Relaxed point defects in BaGeSi3O9 (P-6c2)

Each is one defect in a periodic cell, named by the atoms that it adds and removes. Nearby atoms may have rearranged, and its site needn't be the most stable one. Unless it was free, the lattice is the bulk crystal's, which may come from another functional.

N in place of one O atom (Ba6Ge6NO53Si18, charge -1), loosely relaxed in r2SCAN:
84
Lattice="0 0 9.5716 9.8987 5.715 0 0 11.43 0" pbc="T T T"
Ba 3.286 5.662 0.045
Ge 9.896 9.547 0.007
Ba 6.574 11.438 0.019
Ge 6.615 15.248 0
Ba 0.102 0.064 0.124
O 5.806 5.146 1.049
O 9.098 8.2 1.028
O 4.883 9.524 1.031
O 2.542 10.788 1.047
O 9.06 10.884 1.041
O 1.518 3.893 1.075
O 2.568 8.121 1.053
O 5.843 13.89 1.056
O 8.169 15.282 1.052
N 1.647 1.424 2.396
Si 1.988 3.044 2.396
O 3.651 3.373 2.392
Si 6.177 5.94 2.392
O 1.07 6.538 2.387
O 7.697 6.549 2.391
O 5.129 7.212 2.391
Si 1.688 8.068 2.395
Si 8.271 8.101 2.393
Si 5.369 8.832 2.391
O 0.409 9.095 2.393
O 6.99 9.118 2.394
Si 2.809 11.669 2.388
Si 9.447 11.661 2.391
O 4.382 12.24 2.395
O 8.411 12.949 2.395
Si 4.94 13.793 2.393
Si 8.672 14.562 2.393
O 1.525 3.888 3.723
O 5.807 5.146 3.736
O 2.562 8.109 3.743
O 2.533 10.765 3.711
O 9.065 10.881 3.739
O 5.844 13.893 3.729
O 8.171 15.283 3.735
O 9.099 8.198 3.757
O 4.88 9.519 3.752
Ba 0.106 0.064 4.66
Ba 3.289 5.66 4.751
Ge 3.312 9.496 4.784
Ge 9.896 9.546 4.78
Ba 6.574 11.439 4.756
Ge 6.617 15.249 4.786
O 0.743 2.461 5.842
O 5.057 3.854 5.84
O 7.441 5.141 5.832
O 0.812 5.155 5.836
O 4.047 8.131 5.842
O 1.753 9.559 5.835
O 8.34 9.597 5.842
O 4.118 10.847 5.832
O 7.344 13.871 5.835
Si 1.622 2.369 7.18
Si 4.543 3.132 7.179
O 2.911 3.388 7.176
Si 7.083 5.941 7.178
Si 0.444 5.951 7.179
O 5.549 6.527 7.176
O 1.479 7.232 7.179
O 8.09 7.247 7.18
Si 4.932 8.054 7.18
Si 1.232 8.852 7.178
Si 7.836 8.861 7.177
O 6.199 9.094 7.18
Si 3.75 11.647 7.174
O 2.23 12.261 7.179
O 8.815 12.255 7.178
O 4.784 12.94 7.179
Si 8.224 13.795 7.178
O 9.502 14.808 7.178
O 0.751 2.462 8.524
O 5.053 3.852 8.52
O 7.438 5.139 8.523
O 0.814 5.155 8.522
O 4.049 8.123 8.521
O 1.753 9.556 8.522
O 8.344 9.597 8.51
O 4.127 10.831 8.502
O 7.344 13.871 8.521
Ge 3.314 9.498 9.568

N in place of one O atom (Ba6Ge6NO53Si18, charge +1), loosely relaxed in r2SCAN:
84
Lattice="0 0 9.5716 9.8987 5.715 0 0 11.43 0" pbc="T T T"
Ge 9.875 9.5 0.03
Ba 0.037 11.432 0.193
O 4.981 9.399 0.862
O 5.788 5.235 1.032
O 9.083 10.895 1.004
O 5.907 13.978 1.009
O 1.509 3.785 1.139
O 2.644 8.065 1.075
O 9.019 8.224 1.104
O 2.602 10.626 1.143
O 8.162 15.338 1.101
O 4.564 12.249 2.148
Si 3.068 11.675 2.214
Si 5.279 8.851 2.342
O 0.43 9.103 2.348
Si 5.042 13.84 2.338
N 1.755 1.367 2.383
O 3.701 3.344 2.412
Si 6.126 5.961 2.429
O 1.102 6.519 2.389
Si 1.69 8.056 2.372
Si 9.466 11.659 2.365
O 8.442 12.953 2.394
Si 8.686 14.572 2.409
Si 2.06 3.091 2.478
O 7.633 6.584 2.484
O 5.065 7.242 2.549
Si 8.208 8.128 2.487
O 6.887 9.134 2.616
O 4.449 9.789 3.428
O 5.782 5.069 3.719
O 9.109 10.826 3.688
O 2.325 11.952 3.665
O 5.883 13.831 3.699
O 1.593 3.786 3.84
O 2.463 8.193 3.789
O 9.146 8.171 3.792
O 8.194 15.259 3.776
Ba 6.629 11.43 4.68
Ba 3.301 5.616 4.781
Ge 9.885 9.545 4.823
Ge 6.604 15.186 4.785
Ba 9.807 5.764 4.912
Ge 3.371 9.354 4.888
O 4.286 8.064 5.708
O 4.073 10.851 5.727
O 5.016 3.762 5.792
O 0.788 5.182 5.825
O 8.29 9.625 5.819
O 7.337 13.797 5.82
O 7.384 5.051 5.885
O 1.85 9.562 5.887
O 0.663 2.504 5.962
O 8.087 7.223 7.052
Si 3.708 11.623 7.126
O 2.194 12.236 7.14
O 9.523 14.815 7.058
Si 1.609 2.354 7.246
Si 4.55 3.093 7.177
O 2.914 3.352 7.24
Si 0.445 5.926 7.206
Si 7.084 5.92 7.195
O 5.55 6.476 7.231
O 1.491 7.21 7.189
Si 4.99 8.003 7.175
Si 1.234 8.823 7.204
Si 7.849 8.842 7.151
O 6.209 9.074 7.236
O 4.77 12.889 7.189
Si 8.24 13.795 7.154
O 8.827 12.254 7.256
O 3.931 8.081 8.368
O 4.058 10.774 8.445
O 5.112 3.873 8.466
O 0.839 5.072 8.512
O 8.379 9.533 8.492
O 7.399 13.959 8.507
O 0.782 2.38 8.631
O 7.509 5.218 8.571
O 1.692 9.517 8.58
Ge 3.329 9.405 9.507
Ba 6.62 11.485 9.454
Ge 6.652 3.895 9.56
Ba 3.284 5.613 9.555

N in place of one O atom (Ba6Ge6NO53Si18, charge +3), loosely relaxed in r2SCAN:
84
Lattice="0 0 9.5716 9.8987 5.715 0 0 11.43 0" pbc="T T T"
Ge 9.897 9.531 0.029
Ba 9.83 5.702 0.148
O 4.974 9.497 0.826
O 5.759 13.891 0.903
O 9.117 10.921 1.01
O 1.601 3.872 1.108
O 5.674 5.128 1.087
O 2.681 8.111 1.123
O 2.702 10.707 1.113
O 9.185 8.245 1.2
O 8.042 15.311 1.157
Si 5.33 8.806 2.232
N 2.324 1.459 2.317
O 7.614 6.589 2.345
O 0.406 9.133 2.274
Si 3.665 11.06 2.313
O 4.885 12.085 2.345
Si 5.132 13.736 2.342
Si 6.113 5.942 2.404
O 1.099 6.543 2.448
Si 1.658 8.082 2.368
Si 9.463 11.669 2.391
Si 8.666 14.591 2.446
Si 2.038 3.221 2.474
O 5.052 7.241 2.469
Si 8.228 8.109 2.492
O 8.448 12.965 2.462
O 3.685 3.084 2.561
O 6.895 9.121 2.586
O 4.324 9.799 3.236
O 2.443 12.031 3.271
O 6.032 13.919 3.629
O 9.074 10.778 3.675
O 1.541 3.804 3.845
O 5.807 5.161 3.77
O 9.127 8.106 3.829
O 2.377 8.297 3.826
O 8.255 15.323 3.824
Ba 6.715 11.516 4.747
Ge 9.831 9.535 4.85
Ge 6.624 15.247 4.79
Ba 3.293 5.628 4.866
Ge 3.239 9.338 5.005
Ba 9.75 5.772 5.089
O 3.95 10.926 5.557
O 5.002 3.754 5.735
O 4.3 8.121 5.693
O 0.742 5.197 5.806
O 7.318 13.846 5.836
O 7.376 5.065 5.946
O 8.26 9.6 5.855
O 0.64 2.519 5.974
O 1.788 9.597 6.015
Si 3.655 11.637 7.047
Si 4.537 3.086 7.122
O 8.07 7.205 7.146
O 2.147 12.25 7.114
O 4.741 12.873 7.105
O 9.464 14.843 7.142
O 2.905 3.369 7.187
Si 0.395 5.928 7.19
Si 7.031 5.924 7.249
O 5.502 6.494 7.214
O 1.441 7.216 7.195
Si 4.979 8.033 7.184
Si 7.839 8.826 7.2
O 8.776 12.259 7.234
Si 8.195 13.809 7.177
Si 1.597 2.381 7.254
Si 1.156 8.811 7.292
O 6.202 9.085 7.283
O 4.014 10.703 8.297
O 5.096 3.87 8.405
O 3.891 8.081 8.356
O 0.814 5.08 8.488
O 8.368 9.506 8.549
O 7.369 13.943 8.534
O 7.417 5.227 8.638
O 0.8 2.404 8.656
O 1.606 9.492 8.672
Ba 3.295 5.655 9.432
Ba 6.669 11.481 9.382
Ge 3.28 9.418 9.454
Ge 6.572 3.853 9.567

N in place of one O atom (Ba6Ge6NO53Si18, atomic moments summing to 0.7 μB), loosely relaxed in r2SCAN:
84
Lattice="0 0 9.5716 9.8987 5.715 0 0 11.43 0" pbc="T T T"
Ge 6.602 3.811 -0.001
Ba 3.306 5.719 0.009
Ba 9.885 5.707 0.02
Ba 6.603 11.428 0.005
O 1.558 3.858 1.04
O 9.138 8.174 1.041
O 4.861 9.559 1.046
O 2.507 10.849 1.032
O 9.091 10.861 1.047
O 5.853 13.875 1.048
O 5.794 5.139 1.051
O 2.561 8.162 1.054
O 8.157 15.273 1.05
N 1.706 1.465 2.392
Si 2.053 3.15 2.395
O 3.695 3.388 2.391
Si 6.165 5.939 2.393
O 1.089 6.538 2.388
O 7.69 6.541 2.391
O 5.124 7.221 2.391
Si 1.682 8.08 2.395
Si 8.277 8.087 2.392
Si 5.365 8.841 2.391
O 0.399 9.1 2.393
O 6.994 9.106 2.394
Si 2.875 11.623 2.389
Si 9.462 11.656 2.391
O 4.398 12.244 2.394
O 8.42 12.938 2.395
Si 4.976 13.795 2.392
Si 8.665 14.556 2.393
O 5.794 5.142 3.737
O 2.556 8.154 3.74
O 9.141 8.172 3.742
O 4.859 9.554 3.738
O 2.502 10.837 3.738
O 9.096 10.857 3.733
O 5.853 13.878 3.735
O 8.156 15.276 3.733
O 1.564 3.853 3.754
Ge 6.603 3.812 4.786
Ba 3.308 5.719 4.79
Ge 3.308 9.515 4.795
Ge 9.892 9.529 4.794
Ba 6.606 11.429 4.769
Ba 9.888 17.136 4.764
O 0.741 2.443 5.839
O 5.048 3.849 5.839
O 0.812 5.139 5.839
O 7.418 5.137 5.835
O 4.047 8.153 5.842
O 1.75 9.567 5.839
O 8.338 9.573 5.838
O 4.118 10.855 5.831
O 7.343 13.872 5.835
Si 1.622 2.361 7.18
Si 4.537 3.128 7.179
O 2.904 3.383 7.176
Si 0.442 5.943 7.179
Si 7.051 5.938 7.178
O 5.523 6.531 7.175
O 1.481 7.226 7.177
O 8.081 7.228 7.18
Si 4.93 8.069 7.18
Si 1.234 8.845 7.178
Si 7.833 8.846 7.177
O 6.202 9.098 7.181
Si 3.746 11.652 7.175
O 2.223 12.253 7.178
O 8.816 12.254 7.178
O 4.783 12.938 7.181
Si 8.221 13.794 7.177
O 9.502 14.813 7.178
O 0.748 2.443 8.525
O 5.043 3.849 8.522
O 0.815 5.141 8.519
O 7.415 5.137 8.52
O 4.049 8.146 8.521
O 1.749 9.561 8.521
O 8.343 9.575 8.513
O 4.121 10.842 8.509
O 7.341 13.873 8.519
Ge 3.31 9.515 9.56
Ge 9.892 9.531 9.564

N in place of one O atom (Ba6Ge6NO53Si18, charge +2, atomic moments summing to 0.8 μB), loosely relaxed in r2SCAN:
84
Lattice="0 0 9.5716 9.8987 5.715 0 0 11.43 0" pbc="T T T"
Ge 6.611 3.873 0.009
Ge 9.891 9.504 0.033
Ba 9.879 17.129 0.252
O 5.007 9.413 0.76
O 9.124 10.958 0.949
O 5.792 13.902 0.901
O 5.695 5.162 1.094
O 2.686 8.108 1.111
O 2.698 10.714 1.066
O 1.543 3.768 1.162
O 9.055 8.282 1.17
O 8.064 15.314 1.19
Si 5.253 8.856 2.238
O 0.426 9.11 2.298
Si 5.093 13.812 2.328
Si 6.087 5.977 2.429
O 1.126 6.516 2.404
O 7.58 6.623 2.379
Si 1.684 8.063 2.37
Si 3.403 11.308 2.358
Si 9.486 11.656 2.352
O 4.761 12.175 2.368
N 2.189 1.307 2.461
Si 2.109 3.111 2.5
O 3.742 3.3 2.467
O 5.016 7.272 2.516
Si 8.176 8.148 2.511
O 8.473 12.952 2.49
Si 8.682 14.582 2.476
O 6.827 9.154 2.646
O 4.218 9.889 3.182
O 2.25 11.852 3.55
O 9.111 10.727 3.608
O 6.041 13.947 3.6
O 5.819 5.179 3.794
O 9.116 8.101 3.826
O 2.401 8.221 3.83
O 1.589 3.702 3.877
O 8.274 15.315 3.854
Ba 6.712 11.519 4.65
Ba 3.285 5.616 4.799
Ge 9.853 9.519 4.829
Ge 6.621 15.238 4.796
Ge 3.304 9.361 4.915
Ba 9.762 5.765 5.119
O 4.352 8.13 5.639
O 4.041 10.912 5.581
O 4.98 3.729 5.723
O 0.736 5.207 5.776
O 8.251 9.62 5.809
O 7.308 13.815 5.84
O 0.607 2.541 6.032
O 7.356 5.021 5.989
O 1.872 9.588 5.986
Si 3.689 11.633 7.038
O 9.511 14.818 7.047
Si 4.548 3.091 7.135
O 8.056 7.214 7.077
O 2.179 12.252 7.068
O 4.762 12.882 7.149
O 2.914 3.357 7.243
Si 0.418 5.911 7.186
O 5.507 6.501 7.24
O 1.466 7.196 7.19
Si 4.977 8.04 7.156
Si 7.841 8.838 7.156
Si 8.226 13.804 7.16
Si 1.604 2.367 7.275
Si 7.035 5.927 7.265
Si 1.208 8.803 7.251
O 6.205 9.089 7.277
O 8.803 12.254 7.257
O 3.856 8.093 8.297
O 4.03 10.719 8.307
O 5.148 3.902 8.388
O 0.85 5.027 8.463
O 8.4 9.511 8.493
O 7.431 13.98 8.535
O 1.615 9.495 8.644
O 0.808 2.35 8.682
O 7.462 5.263 8.663
Ba 6.643 11.477 9.352
Ba 3.287 5.628 9.495
Ge 3.3 9.422 9.452
